Relaxed structures from a DFT study of COOH adsorbed on Ni(111)

They can include metastable forms and reference structures, such as a clean host or a free molecule. Learned potentials proposed many of the starting structures, and made any amorphous part.

A slab (CHNi64O2, net moment 38.9 μB), relaxed in rev-vdW-DF2 with the first 32 atoms held:
68
Lattice="9.8909 0 0 -4.9455 8.5658 0 0 0 22.5" pbc="T T F"
Ni 0 0 6
Ni 2.473 0 6
Ni 4.946 0 6
Ni 7.418 0 6
Ni -1.236 2.141 6
Ni 1.236 2.141 6
Ni 3.709 2.141 6
Ni 6.182 2.141 6
Ni -2.473 4.283 6
Ni 0 4.283 6
Ni 2.473 4.283 6
Ni 4.946 4.283 6
Ni -3.709 6.424 6
Ni -1.236 6.424 6
Ni 1.236 6.424 6
Ni 3.709 6.424 6
Ni 0 1.428 8.019
Ni 2.473 1.428 8.019
Ni 4.946 1.428 8.019
Ni 7.418 1.428 8.019
Ni -1.236 3.569 8.019
Ni 1.236 3.569 8.019
Ni 3.709 3.569 8.019
Ni 6.182 3.569 8.019
Ni -2.473 5.71 8.019
Ni 0 5.71 8.019
Ni 2.473 5.71 8.019
Ni 4.946 5.71 8.019
Ni -3.709 7.852 8.019
Ni -1.236 7.852 8.019
Ni 1.236 7.852 8.019
Ni 3.709 7.852 8.019
Ni 1.244 0.715 10.026
Ni 3.726 0.706 10.043
Ni 6.186 0.703 10.048
Ni 4.949 2.848 10.028
Ni 7.423 2.847 10.029
Ni 0.009 2.855 10.027
Ni 2.479 2.854 10.03
Ni -1.23 4.989 10.02
Ni 1.243 5.01 10.043
Ni 3.709 4.996 10.027
Ni 6.185 4.994 10.031
Ni -2.473 7.14 10.019
Ni 0.008 7.138 10.03
Ni 2.47 7.14 10.049
Ni 4.946 7.139 10.028
Ni 8.648 0.704 10.055
Ni 0.037 0.001 12.02
Ni 1.249 2.145 12.027
Ni 3.716 2.133 12.026
Ni -1.213 2.163 12.02
Ni 6.178 2.163 12.014
Ni -2.471 4.279 12.027
Ni 0.004 4.283 12.027
Ni 2.473 4.288 12.025
Ni 4.946 4.278 12.028
Ni -3.707 6.419 12.027
Ni -1.273 6.399 11.99
Ni 3.732 6.403 12.015
Ni -2.468 8.563 12.027
Ni 7.484 0.031 12.103
Ni 1.197 6.429 12.117
Ni -0.012 8.525 12.113
C 0.908 7.681 13.672
O 1.995 8.283 13.953
H -0.617 6.83 14.408
O 0.193 7.274 14.741

A slab (CHNi64O2, net moment 39.2 μB), relaxed in rev-vdW-DF2 with the first 32 atoms held:
68
Lattice="9.8909 0 0 -4.9455 8.5658 0 0 0 22.5" pbc="T T F"
Ni 0 0 6
Ni 2.473 0 6
Ni 4.946 0 6
Ni 7.418 0 6
Ni -1.236 2.141 6
Ni 1.236 2.141 6
Ni 3.709 2.141 6
Ni 6.182 2.141 6
Ni -2.473 4.283 6
Ni 0 4.283 6
Ni 2.473 4.283 6
Ni 4.946 4.283 6
Ni -3.709 6.424 6
Ni -1.236 6.424 6
Ni 1.236 6.424 6
Ni 3.709 6.424 6
Ni 0 1.428 8.019
Ni 2.473 1.428 8.019
Ni 4.946 1.428 8.019
Ni 7.418 1.428 8.019
Ni -1.236 3.569 8.019
Ni 1.236 3.569 8.019
Ni 3.709 3.569 8.019
Ni 6.182 3.569 8.019
Ni -2.473 5.71 8.019
Ni 0 5.71 8.019
Ni 2.473 5.71 8.019
Ni 4.946 5.71 8.019
Ni -3.709 7.852 8.019
Ni -1.236 7.852 8.019
Ni 1.236 7.852 8.019
Ni 3.709 7.852 8.019
Ni 1.24 0.708 10.028
Ni 3.714 0.707 10.026
Ni 6.184 0.707 10.028
Ni 8.658 0.708 10.027
Ni 0.002 2.855 10.03
Ni 2.477 2.852 10.031
Ni 4.953 2.854 10.027
Ni 7.422 2.859 10.027
Ni -1.232 5.005 10.035
Ni 1.239 4.995 10.027
Ni 3.713 4.996 10.029
Ni 6.187 5.007 10.049
Ni -2.469 7.13 10.041
Ni -0.007 7.13 10.04
Ni 2.476 7.136 10.027
Ni 4.965 7.126 10.063
Ni 2.479 0.029 12.009
Ni 4.957 0.004 12.023
Ni 9.878 0.017 12.021
Ni -1.233 2.135 12.028
Ni 1.239 2.144 12.026
Ni 3.715 2.141 12.027
Ni 6.184 2.136 12.025
Ni 7.432 4.248 12.013
Ni 0.014 4.272 12.026
Ni 2.472 4.279 12.029
Ni 4.932 4.265 12.018
Ni 1.244 6.423 12.023
Ni 3.691 6.42 12.025
Ni 2.473 8.565 12.029
Ni -1.219 6.42 12.121
Ni 6.153 6.427 12.136
C -1.88 6.398 13.848
O -3.124 6.394 14.032
H -0.179 6.408 14.644
O -1.113 6.401 14.942

A slab (CHNi64O2, net moment 39.1 μB), relaxed in rev-vdW-DF2 with the first 32 atoms held:
68
Lattice="9.8909 0 0 -4.9455 8.5658 0 0 0 22.5" pbc="T T F"
Ni 0 0 6
Ni 2.473 0 6
Ni 4.946 0 6
Ni 7.418 0 6
Ni -1.236 2.141 6
Ni 1.236 2.141 6
Ni 3.709 2.141 6
Ni 6.182 2.141 6
Ni -2.473 4.283 6
Ni 0 4.283 6
Ni 2.473 4.283 6
Ni 4.946 4.283 6
Ni -3.709 6.424 6
Ni -1.236 6.424 6
Ni 1.236 6.424 6
Ni 3.709 6.424 6
Ni 0 1.428 8.019
Ni 2.473 1.428 8.019
Ni 4.946 1.428 8.019
Ni 7.418 1.428 8.019
Ni -1.236 3.569 8.019
Ni 1.236 3.569 8.019
Ni 3.709 3.569 8.019
Ni 6.182 3.569 8.019
Ni -2.473 5.71 8.019
Ni 0 5.71 8.019
Ni 2.473 5.71 8.019
Ni 4.946 5.71 8.019
Ni -3.709 7.852 8.019
Ni -1.236 7.852 8.019
Ni 1.236 7.852 8.019
Ni 3.709 7.852 8.019
Ni 1.238 0.714 10.027
Ni 3.718 0.709 10.027
Ni 6.196 0.705 10.049
Ni 0.004 2.854 10.027
Ni 2.474 2.857 10.028
Ni 4.949 2.85 10.027
Ni 7.423 2.852 10.028
Ni -1.23 4.996 10.028
Ni 1.242 5.008 10.041
Ni 3.71 4.996 10.025
Ni 6.186 4.995 10.031
Ni -2.466 7.137 10.03
Ni 0.012 7.131 10.035
Ni 2.472 7.139 10.041
Ni 4.946 7.138 10.029
Ni 8.643 0.702 10.062
Ni 0.027 0.002 12.022
Ni 2.472 0.001 12.027
Ni 4.915 0.007 12.012
Ni 1.241 2.143 12.028
Ni 3.71 2.143 12.024
Ni -1.225 2.158 12.026
Ni 6.179 2.164 12.018
Ni -2.467 4.286 12.029
Ni 0.003 4.278 12.023
Ni 2.477 4.271 12.024
Ni 4.951 4.28 12.027
Ni -3.701 6.421 12.027
Ni -1.246 6.418 12.024
Ni 3.739 6.403 12.01
Ni 7.44 0.024 12.136
Ni 1.232 6.414 12.121
C 1.532 7.011 13.846
O 2.158 8.084 14.034
H 0.658 5.547 14.635
O 1.128 6.353 14.938

A slab (CHNi64O2, net moment 39.2 μB), relaxed in rev-vdW-DF2 with the first 32 atoms held:
68
Lattice="9.8909 0 0 -4.9455 8.5658 0 0 0 22.5" pbc="T T F"
Ni 0 0 6
Ni 2.473 0 6
Ni 4.946 0 6
Ni 7.418 0 6
Ni -1.236 2.141 6
Ni 1.236 2.141 6
Ni 3.709 2.141 6
Ni 6.182 2.141 6
Ni -2.473 4.283 6
Ni 0 4.283 6
Ni 2.473 4.283 6
Ni 4.946 4.283 6
Ni -3.709 6.424 6
Ni -1.236 6.424 6
Ni 1.236 6.424 6
Ni 3.709 6.424 6
Ni 0 1.428 8.019
Ni 2.473 1.428 8.019
Ni 4.946 1.428 8.019
Ni 7.418 1.428 8.019
Ni -1.236 3.569 8.019
Ni 1.236 3.569 8.019
Ni 3.709 3.569 8.019
Ni 6.182 3.569 8.019
Ni -2.473 5.71 8.019
Ni 0 5.71 8.019
Ni 2.473 5.71 8.019
Ni 4.946 5.71 8.019
Ni -3.709 7.852 8.019
Ni -1.236 7.852 8.019
Ni 1.236 7.852 8.019
Ni 3.709 7.852 8.019
Ni 1.231 0.704 10.048
Ni 3.708 0.709 10.027
Ni 6.188 0.714 10.027
Ni 2.478 2.85 10.027
Ni 0.003 2.852 10.028
Ni 4.952 2.857 10.028
Ni 7.422 2.853 10.027
Ni -1.233 4.995 10.027
Ni 1.242 4.995 10.031
Ni 3.718 4.996 10.026
Ni 6.186 5.007 10.041
Ni -2.476 7.131 10.034
Ni 0.002 7.137 10.03
Ni 2.481 7.138 10.028
Ni 4.955 7.139 10.041
Ni 8.675 0.703 10.063
Ni 2.51 0.006 12.013
Ni 4.953 0.001 12.028
Ni 7.398 0.003 12.022
Ni 3.715 2.143 12.025
Ni 6.183 2.143 12.029
Ni -1.241 2.159 12.025
Ni 1.246 2.163 12.017
Ni -2.466 4.277 12.024
Ni 0.004 4.286 12.029
Ni 2.477 4.279 12.028
Ni 4.949 4.272 12.024
Ni -1.219 6.418 12.025
Ni 1.236 6.421 12.026
Ni 3.688 6.405 12.009
Ni 9.873 0.024 12.135
Ni -3.695 6.412 12.121
C -3.975 7.017 13.846
O -4.609 8.086 14.03
H -3.089 5.564 14.642
O -3.561 6.371 14.94

A slab (CHNi64O2, net moment 39.1 μB), relaxed in rev-vdW-DF2 with the first 32 atoms held:
68
Lattice="9.8909 0 0 -4.9455 8.5658 0 0 0 22.5" pbc="T T F"
Ni 0 0 6
Ni 2.473 0 6
Ni 4.946 0 6
Ni 7.418 0 6
Ni -1.236 2.141 6
Ni 1.236 2.141 6
Ni 3.709 2.141 6
Ni 6.182 2.141 6
Ni -2.473 4.283 6
Ni 0 4.283 6
Ni 2.473 4.283 6
Ni 4.946 4.283 6
Ni -3.709 6.424 6
Ni -1.236 6.424 6
Ni 1.236 6.424 6
Ni 3.709 6.424 6
Ni 0 1.428 8.019
Ni 2.473 1.428 8.019
Ni 4.946 1.428 8.019
Ni 7.418 1.428 8.019
Ni -1.236 3.569 8.019
Ni 1.236 3.569 8.019
Ni 3.709 3.569 8.019
Ni 6.182 3.569 8.019
Ni -2.473 5.71 8.019
Ni 0 5.71 8.019
Ni 2.473 5.71 8.019
Ni 4.946 5.71 8.019
Ni -3.709 7.852 8.019
Ni -1.236 7.852 8.019
Ni 1.236 7.852 8.019
Ni 3.709 7.852 8.019
Ni 1.237 0.713 10.029
Ni 3.717 0.712 10.03
Ni 6.195 0.706 10.036
Ni 8.655 0.715 10.041
Ni 7.433 2.846 10.049
Ni 2.475 2.855 10.027
Ni 4.955 2.85 10.026
Ni -1.23 4.994 10.029
Ni 1.241 4.995 10.027
Ni 3.711 4.998 10.028
Ni 6.186 4.991 10.027
Ni -2.468 7.136 10.031
Ni 0.007 7.137 10.028
Ni 2.479 7.149 10.04
Ni 4.947 7.137 10.025
Ni -0.011 2.844 10.062
Ni 1.265 2.143 12.021
Ni 3.71 2.142 12.027
Ni 6.153 2.149 12.012
Ni -2.474 4.305 12.019
Ni 0.012 4.299 12.026
Ni 2.478 4.284 12.028
Ni 4.947 4.283 12.024
Ni -3.703 6.42 12.027
Ni -1.23 6.427 12.029
Ni 1.24 6.419 12.023
Ni 3.715 6.41 12.023
Ni -4.914 8.544 12.011
Ni -2.463 8.562 12.027
Ni -0.007 8.559 12.025
Ni -1.214 2.165 12.135
Ni 2.472 8.554 12.122
C 7.755 0.564 13.848
O 8.366 1.646 14.034
H 1.982 7.641 14.639
O 2.442 8.453 14.94
